Relaxed surfaces of PtIr3Pb4O14 (Pmna)

Miller indices refer to the conventional cell with roughly a = 7.3 Å, b = 7.3 Å, c = 10.3 Å. A slab's termination, or an adsorbate's site, needn't be the most stable one. Unless it was free, the lattice is the bulk crystal's, which may come from another functional.

A (101) slab (12 Ir, 56 O, 16 Pb and 4 Pt atoms), relaxed in r2SCAN with the first 36 atoms held:
88
Lattice="7.2682 0 0 0 12.6139 0 0 0 24.8473" pbc="T T F"
Pb 1.847 3.142 10.669
Ir 5.46 3.142 10.669
Pb 0 6.296 10.669
Pb 3.634 6.296 10.669
Ir 1.809 9.449 10.669
Pb 5.421 9.449 10.669
Pb 0 12.603 10.669
Pb 3.634 12.603 10.669
O 1.779 1.051 11.42
O 5.489 7.358 11.42
O 5.46 1.422 11.683
O 3.982 4 11.688
O 6.953 4.004 11.658
O 1.808 7.729 11.683
O 0.315 10.311 11.658
O 3.286 10.307 11.688
O 1.836 3.51 13.162
O 0.315 6.123 13.159
O 3.286 6.096 13.173
O 5.432 9.817 13.162
O 3.982 12.403 13.173
O 6.953 12.43 13.159
Pb 1.847 1.036 13.643
Ir 5.46 1.036 13.643
Pt 0 4.19 13.643
Ir 3.634 4.19 13.643
Ir 1.809 7.343 13.643
Pb 5.421 7.343 13.643
Pt 0 10.497 13.643
Ir 3.634 10.497 13.643
O 3.982 2.283 14.113
O 6.953 2.256 14.127
O 5.432 4.869 14.124
O 0.315 8.563 14.127
O 3.286 8.59 14.113
O 1.836 11.176 14.124
O 5.433 1.459 7.229
O 6.877 3.977 7.24
O 1.835 7.766 7.229
O 0.391 10.284 7.24
O 4.099 3.899 7.266
O 3.169 10.205 7.266
Pb 1.777 5.206 7.472
Pb 5.492 11.513 7.472
Pt 7.237 2.087 7.738
Pt 0.031 8.394 7.738
Ir 3.71 2.088 7.805
Ir 5.456 5.148 7.817
Ir 3.558 8.395 7.805
Ir 1.813 11.455 7.817
O 0.326 0.132 8.184
O 3.259 0.173 8.211
O 1.857 2.734 8.176
O 6.943 6.439 8.184
O 4.009 6.48 8.211
O 5.411 9.041 8.176
O 3.945 2.26 9.707
O 5.45 4.898 9.72
O 1.796 5.228 9.725
O 3.323 8.567 9.707
O 1.818 11.205 9.72
O 5.472 11.535 9.725
O 6.952 2.285 9.766
O 0.316 8.592 9.766
O 5.461 0.642 15.568
O 0.303 4.362 15.597
O 3.288 4.377 15.568
O 1.807 6.949 15.568
O 3.98 10.684 15.568
O 6.965 10.669 15.597
O 1.794 1.028 15.864
O 5.474 7.335 15.864
Ir 1.81 5.236 16.607
Ir 5.459 11.543 16.607
Pb 3.677 2.101 16.669
Pb 7.254 2.103 16.655
Pb 5.456 5.207 16.692
Pb 0.014 8.41 16.655
Pb 3.591 8.408 16.669
Pb 1.813 11.514 16.692
O 5.508 3.131 17.484
O 1.8 3.526 17.525
O 0.332 6.085 17.527
O 1.76 9.438 17.484
O 5.468 9.833 17.525
O 6.936 12.392 17.527
O 3.241 6.069 17.565
O 4.027 12.376 17.565

A (201) slab (18 Ir, 84 O, 24 Pb and 6 Pt atoms), relaxed in r2SCAN with the first 57 atoms held:
132
Lattice="7.2682 0 0 0 21.8415 0 0 0 26.6112" pbc="T T F"
O 0.315 20.128 11.065
O 1.836 14.125 11.201
O 1.779 3.646 11.358
O 5.46 4.075 11.51
O 0.315 9.001 11.649
O 3.286 8.978 11.669
Ir 1.809 10.306 11.782
Pb 5.421 10.306 11.782
Ir 1.809 21.227 11.782
Pb 5.421 21.227 11.782
O 0.315 11.612 11.916
O 3.286 11.634 11.895
O 5.46 16.537 12.055
O 1.779 16.966 12.207
O 1.836 6.487 12.363
O 0.315 0.484 12.5
O 3.286 0.489 12.53
Pt 0 7.272 12.641
Ir 3.634 7.272 12.641
Pb 0 18.193 12.641
Pb 3.634 18.193 12.641
O 3.982 14.055 12.752
O 6.953 14.06 12.783
O 5.432 8.057 12.919
O 5.489 19.419 13.075
O 1.808 19.848 13.227
O 3.982 2.91 13.387
O 6.953 2.932 13.367
Pb 1.847 4.238 13.5
Ir 5.46 4.238 13.5
Pb 1.847 15.158 13.5
Ir 5.46 15.158 13.5
O 6.953 5.543 13.634
O 3.982 5.566 13.613
O 1.808 10.469 13.773
O 5.489 10.898 13.925
O 5.432 0.419 14.081
O 3.982 16.262 14.248
O 6.953 16.257 14.218
Pt 0 1.203 14.359
Ir 3.634 1.203 14.359
Pb 0 12.124 14.359
Pb 3.634 12.124 14.359
O 0.315 7.991 14.5
O 3.286 7.987 14.47
O 1.836 1.988 14.637
O 1.779 13.351 14.793
O 5.46 13.78 14.945
O 0.315 18.705 15.084
O 3.286 18.683 15.105
Ir 1.809 9.09 15.218
Pb 5.421 9.09 15.218
Ir 1.809 20.011 15.218
Pb 5.421 20.011 15.218
O 3.286 21.339 15.331
O 0.315 21.316 15.352
O 5.46 4.4 15.491
O 0.366 1.375 7.522
O 3.161 1.457 7.81
O 5.424 2.686 7.852
Pb 5.444 0.18 8.043
Ir 1.749 0.255 8.243
Ir 3.634 3.221 8.171
Pt 7.264 3.175 8.17
O 0.307 20.832 8.189
O 3.192 20.784 8.252
O 1.831 3.744 8.405
O 1.652 7.404 8.669
O 5.519 7.125 8.773
O 1.82 18.521 8.937
O 4.037 4.843 8.999
O 6.954 4.836 9.137
Pt 7.264 19.232 9.237
Pb 3.598 8.617 9.259
Ir 3.532 19.292 9.344
Pb 0.021 8.562 9.406
O 5.389 19.982 9.499
O 5.603 9.846 9.593
O 1.76 10.138 9.837
O 4.058 14.945 9.929
O 6.856 14.98 9.898
Pb 1.774 16.235 9.941
Pb 1.797 5.579 9.959
Ir 5.466 5.681 10.005
O 1.824 0.67 10.212
O 5.426 0.957 10.172
Ir 5.437 16.253 10.178
O 3.966 17.603 10.289
O 6.943 17.556 10.269
O 5.42 12.579 10.685
O 3.951 6.577 10.846
O 6.985 6.617 10.82
Pt 7.213 13.343 10.947
Pb 3.677 2.369 11.011
Pb 7.202 2.371 10.991
Ir 3.694 13.369 10.989
O 3.318 20.076 11.105
O 1.795 4.83 15.618
O 0.332 10.148 15.829
O 1.838 16.175 15.8
O 3.271 10.141 15.854
Pb 3.682 6.096 16.13
Pb 7.263 6.127 16.12
Pt 0.01 16.999 16.076
Ir 3.636 16.999 16.082
O 3.99 1.912 16.159
O 6.957 1.908 16.193
O 5.444 17.805 16.369
O 5.488 7.324 16.594
O 1.806 7.736 16.591
O 4.051 12.751 16.722
O 6.884 12.804 16.705
Ir 5.399 14.006 16.782
Ir 5.461 3.03 16.919
Pb 1.812 3.035 17.014
Pb 1.62 14.029 17.076
O 6.897 15.315 17.087
O 4.197 15.415 17.099
O 1.816 20.372 17.133
O 5.475 20.499 17.423
O 4.006 4.086 17.613
O 6.949 4.09 17.582
Pb 3.67 0.1 17.838
Pb 7.236 0.081 17.839
O 3.112 17.757 17.827
O 0.413 17.805 17.873
O 1.79 1.248 18.318
O 5.464 1.622 18.297
Ir 1.865 19.046 18.451
Pb 5.611 18.624 18.685
O 0.406 20.007 19.217
O 3.214 20.068 19.242

A (010) slab (12 Ir, 56 O, 16 Pb and 4 Pt atoms), relaxed in r2SCAN with the first 30 atoms held:
88
Lattice="7.289 0 0 0 10.2947 0 0 0 27.5175" pbc="T T F"
Pt 0 0 11.192
Pb 3.645 0 11.192
Pb 0 5.147 11.192
Pt 3.645 5.147 11.192
O 2.132 6.446 11.507
O 5.157 6.446 11.507
O 1.512 8.996 11.507
O 5.777 8.996 11.507
O 0 0.833 13.028
O 3.645 1.301 12.971
Pb 1.822 2.574 13.039
Pb 5.467 2.574 13.039
O 0 3.846 12.971
O 3.645 4.315 13.028
O 0 6.904 13
Ir 1.822 7.721 13.001
Ir 5.467 7.721 13.001
O 3.645 8.538 13
O 2.159 6.432 14.478
O 5.13 6.432 14.478
O 1.486 9.01 14.478
O 5.803 9.01 14.478
Ir 0 0 14.826
Pb 3.645 0 14.826
Pb 0 5.147 14.826
Ir 3.645 5.147 14.826
O 1.486 1.284 15.174
O 5.803 1.284 15.174
O 2.159 3.863 15.174
O 5.13 3.863 15.174
O 2.233 6.307 7.295
O 5.056 6.307 7.295
O 1.411 9.135 7.295
O 5.878 9.135 7.295
Pb 3.645 0.257 7.442
Pb 0 4.89 7.442
Ir 0 0.013 7.771
Ir 3.645 5.134 7.771
O 1.378 1.337 7.972
O 5.911 1.337 7.972
O 2.266 3.811 7.972
O 5.023 3.811 7.972
Pb 1.822 7.721 9.009
Pb 5.467 7.721 9.009
O 0 6.331 9.196
O 3.645 9.111 9.196
O 3.645 1.741 9.391
Ir 1.822 2.574 9.426
Ir 5.467 2.574 9.426
O 0 3.407 9.391
O 3.645 6.06 9.412
O 0 9.382 9.412
O 1.503 1.304 10.894
O 5.786 1.304 10.894
O 2.142 3.843 10.894
O 5.147 3.843 10.894
Pb 1.822 7.721 16.531
Pb 5.467 7.721 16.531
O 3.645 1.78 16.63
Ir 1.822 2.574 16.608
Ir 5.467 2.574 16.608
O 0 3.367 16.63
O 3.645 5.935 16.702
O 0 9.507 16.702
O 0 6.311 16.813
O 3.645 9.131 16.813
O 1.557 1.351 18.107
O 5.732 1.351 18.107
O 2.088 3.797 18.107
O 5.201 3.797 18.107
Pt 0 0.221 18.557
Pb 3.645 0.17 18.573
Pt 3.645 4.927 18.557
Pb 0 4.977 18.573
O 2.126 5.952 19.267
O 5.163 5.952 19.267
O 1.519 9.49 19.267
O 5.77 9.49 19.267
O 0 7.119 19.645
Ir 1.822 7.721 19.625
Ir 5.467 7.721 19.625
O 3.645 8.323 19.645
O 0 1.153 20.278
Pb 1.822 2.574 20.323
Pb 5.467 2.574 20.323
O 3.645 3.994 20.278
O 3.645 1.251 20.463
O 0 3.896 20.463

A (011) slab (12 Ir, 56 O, 16 Pb and 4 Pt atoms), relaxed in r2SCAN with the first 36 atoms held:
88
Lattice="7.289 0 0 0 12.6019 0 0 0 24.8423" pbc="T T F"
Pb 1.822 1.024 10.645
Pb 5.467 1.024 10.645
Pt 0 4.192 10.67
Pb 3.645 4.192 10.67
Pb 1.822 7.36 10.695
Pb 5.467 7.36 10.695
Pb 0 10.493 10.67
Ir 3.645 10.493 10.67
O 0 0.024 11.435
O 3.645 6.281 11.373
O 1.512 3.313 11.676
O 5.777 3.313 11.676
O 0 5.931 11.689
O 2.159 9.644 11.695
O 5.13 9.644 11.695
O 3.645 12.21 11.659
O 2.132 1.23 13.148
O 5.157 1.23 13.148
O 3.645 3.8 13.16
O 1.486 7.538 13.182
O 5.803 7.538 13.182
O 0 10.111 13.175
Ir 1.822 3.133 13.632
Ir 5.467 3.133 13.632
Ir 0 6.288 13.639
Pb 3.645 6.288 13.639
Ir 1.822 9.443 13.645
Ir 5.467 9.443 13.645
Pb 0 12.589 13.639
Pt 3.645 12.589 13.639
O 0 2.465 14.103
O 1.486 5.038 14.095
O 5.803 5.038 14.095
O 3.645 8.776 14.117
O 2.132 11.346 14.13
O 5.157 11.346 14.13
O 2.193 9.673 7.209
O 5.096 9.673 7.209
O 1.407 3.351 7.287
O 5.882 3.351 7.287
O 0 5.767 7.262
O 3.645 12.07 7.297
Pb 3.645 2.059 7.482
Pb 0 8.346 7.483
Pt 3.645 8.406 7.707
Ir 0 2.124 7.812
Ir 1.767 5.19 7.817
Ir 5.522 5.19 7.817
Ir 1.88 11.455 7.817
Ir 5.409 11.455 7.817
O 1.475 0.798 8.181
O 5.814 0.798 8.181
O 3.645 4.569 8.206
O 2.139 7.118 8.178
O 5.15 7.118 8.178
O 0 10.862 8.21
O 3.645 2.091 9.726
O 0 2.412 9.695
O 1.537 5.084 9.707
O 5.752 5.084 9.707
O 0 8.356 9.725
O 2.123 11.364 9.715
O 5.166 11.364 9.715
O 3.645 8.781 9.769
O 2.175 2.936 15.545
O 5.114 2.936 15.545
O 3.645 0.351 15.59
O 0 6.616 15.566
O 1.538 9.269 15.575
O 5.751 9.269 15.575
O 3.645 6.29 15.911
O 0 12.559 15.859
Pt 0 8.385 16.547
Ir 3.645 2.077 16.608
Pb 3.645 8.387 16.633
Pb 0 2.138 16.659
Pb 1.784 5.245 16.652
Pb 5.505 5.245 16.652
Pb 1.828 11.496 16.677
Pb 5.461 11.496 16.677
O 3.645 10.412 17.424
O 2.197 1.24 17.535
O 5.092 1.24 17.535
O 3.645 3.763 17.536
O 0 4.274 17.488
O 1.574 7.485 17.46
O 5.715 7.485 17.46
O 0 10.162 17.486

A (010) slab (24 Ir, 112 O, 32 Pb and 8 Pt atoms), relaxed in r2SCAN with the first 68 atoms held:
176
Lattice="7.289 0 0 0 20.5894 0 0 0 29.0248" pbc="T T F"
O 1.512 1.298 12.384
O 5.777 1.298 12.384
O 2.132 3.849 12.384
O 5.157 3.849 12.384
O 1.512 11.593 12.384
O 5.777 11.593 12.384
O 2.132 14.144 12.384
O 5.157 14.144 12.384
Pt 0 0 12.699
Pb 3.645 0 12.699
Pb 0 5.147 12.699
Pt 3.645 5.147 12.699
Pt 0 10.295 12.699
Pb 3.645 10.295 12.699
Pb 0 15.442 12.699
Pt 3.645 15.442 12.699
O 2.132 6.446 13.015
O 5.157 6.446 13.015
O 1.512 8.996 13.015
O 5.777 8.996 13.015
O 2.132 16.74 13.015
O 5.157 16.74 13.015
O 1.512 19.291 13.015
O 5.777 19.291 13.015
O 0 0.833 14.535
O 3.645 1.301 14.478
Pb 1.822 2.574 14.547
Pb 5.467 2.574 14.547
O 0 3.846 14.478
O 3.645 4.315 14.535
O 0 6.904 14.507
Ir 1.822 7.721 14.508
Ir 5.467 7.721 14.508
O 3.645 8.538 14.507
O 0 11.127 14.535
O 3.645 11.596 14.478
Pb 1.822 12.868 14.547
Pb 5.467 12.868 14.547
O 0 14.141 14.478
O 3.645 14.609 14.535
O 0 17.198 14.507
Ir 1.822 18.016 14.508
Ir 5.467 18.016 14.508
O 3.645 18.833 14.507
O 2.159 6.432 15.985
O 5.13 6.432 15.985
O 1.486 9.01 15.985
O 5.803 9.01 15.985
O 2.159 16.726 15.985
O 5.13 16.726 15.985
O 1.486 19.305 15.985
O 5.803 19.305 15.985
Ir 0 0 16.333
Pb 3.645 0 16.333
Pb 0 5.147 16.333
Ir 3.645 5.147 16.333
Ir 0 10.295 16.333
Pb 3.645 10.295 16.333
Pb 0 15.442 16.333
Ir 3.645 15.442 16.333
O 1.486 1.284 16.681
O 5.803 1.284 16.681
O 2.159 3.863 16.681
O 5.13 3.863 16.681
O 1.486 11.579 16.681
O 5.803 11.579 16.681
O 2.159 14.158 16.681
O 5.13 14.158 16.681
O 3.645 11.369 7.068
O 0 13.998 7.089
O 0 11.092 7.34
O 3.645 14.169 7.278
Pb 1.804 12.674 7.363
Pb 5.486 12.674 7.363
O 3.645 18.583 7.799
Ir 1.825 18.055 7.915
Ir 5.464 18.055 7.915
O 0 17.484 7.963
O 2.191 16.259 8.221
O 5.098 16.259 8.221
O 1.407 19.842 8.185
O 5.882 19.842 8.185
O 2.231 6.362 8.846
O 5.058 6.362 8.846
O 1.463 9.09 8.773
O 5.826 9.09 8.773
Pb 3.645 0.386 8.901
Pb 0 4.929 8.929
Ir 3.645 15.182 8.911
Pb 0 15.256 8.929
Pb 3.645 10.247 8.971
Ir 0 0.211 9.078
Ir 0 10.299 9.088
Ir 3.645 5.193 9.295
O 2.113 14.078 9.435
O 5.176 14.078 9.435
O 1.459 1.361 9.518
O 5.83 1.361 9.518
O 2.263 3.859 9.492
O 5.026 3.859 9.492
O 1.495 11.567 9.458
O 5.794 11.567 9.458
Pb 1.769 7.741 10.602
Pb 5.521 7.741 10.602
O 0 6.322 10.711
O 3.645 16.196 10.745
O 3.645 19.59 10.659
O 0 16.621 10.815
O 0 19.791 10.759
O 3.645 1.818 10.941
Ir 1.825 2.601 10.934
Ir 5.464 2.601 10.934
O 0 3.422 10.875
O 3.645 6.075 10.947
O 3.645 8.945 10.875
O 0 9.446 10.887
O 3.645 12.035 10.89
Ir 1.824 12.846 10.927
Ir 5.465 12.846 10.927
O 0 13.649 10.922
Pb 1.875 17.996 10.925
Pb 5.415 17.996 10.925
O 0 9.407 18.05
O 3.645 16.379 18.027
Ir 1.825 2.566 18.118
Ir 5.464 2.566 18.118
O 0 3.368 18.134
Pb 1.808 7.82 18.067
Pb 5.481 7.82 18.067
O 3.645 12.129 18.145
Ir 1.814 12.886 18.134
Ir 5.475 12.886 18.134
O 0 19.751 18.118
O 3.645 1.753 18.153
O 3.645 5.961 18.199
O 0 13.69 18.159
O 3.645 19.239 18.246
O 0 6.367 18.309
O 0 16.669 18.318
O 3.645 9.238 18.43
Pb 1.767 18.031 18.457
Pb 5.522 18.031 18.457
O 1.477 11.596 19.537
O 5.812 11.596 19.537
O 1.551 1.317 19.613
O 5.738 1.317 19.613
O 2.086 3.815 19.602
O 5.203 3.815 19.602
O 2.199 14.134 19.575
O 5.09 14.134 19.575
Pt 3.645 15.442 19.711
Pt 0 0.063 19.924
Pb 3.645 20.562 20.028
Pb 0 5.045 20.08
Pt 3.645 4.953 20.061
O 2.187 16.677 20.139
O 5.102 16.677 20.139
Pb 3.645 10.715 20.163
Pb 0 15.288 20.161
O 1.523 19.424 20.234
O 5.766 19.424 20.234
Pt 0 10.708 20.417
O 2.134 6.062 20.72
O 5.155 6.062 20.72
O 0 7.273 21.113
Ir 1.82 7.855 21.146
Ir 5.469 7.855 21.146
O 3.645 8.352 21.232
O 1.413 9.659 21.176
O 5.876 9.659 21.176
O 0 0.927 21.694
Pb 1.803 2.438 21.693
Pb 5.486 2.438 21.693
O 3.645 3.911 21.726
O 3.645 1.101 21.853
O 0 3.789 21.852
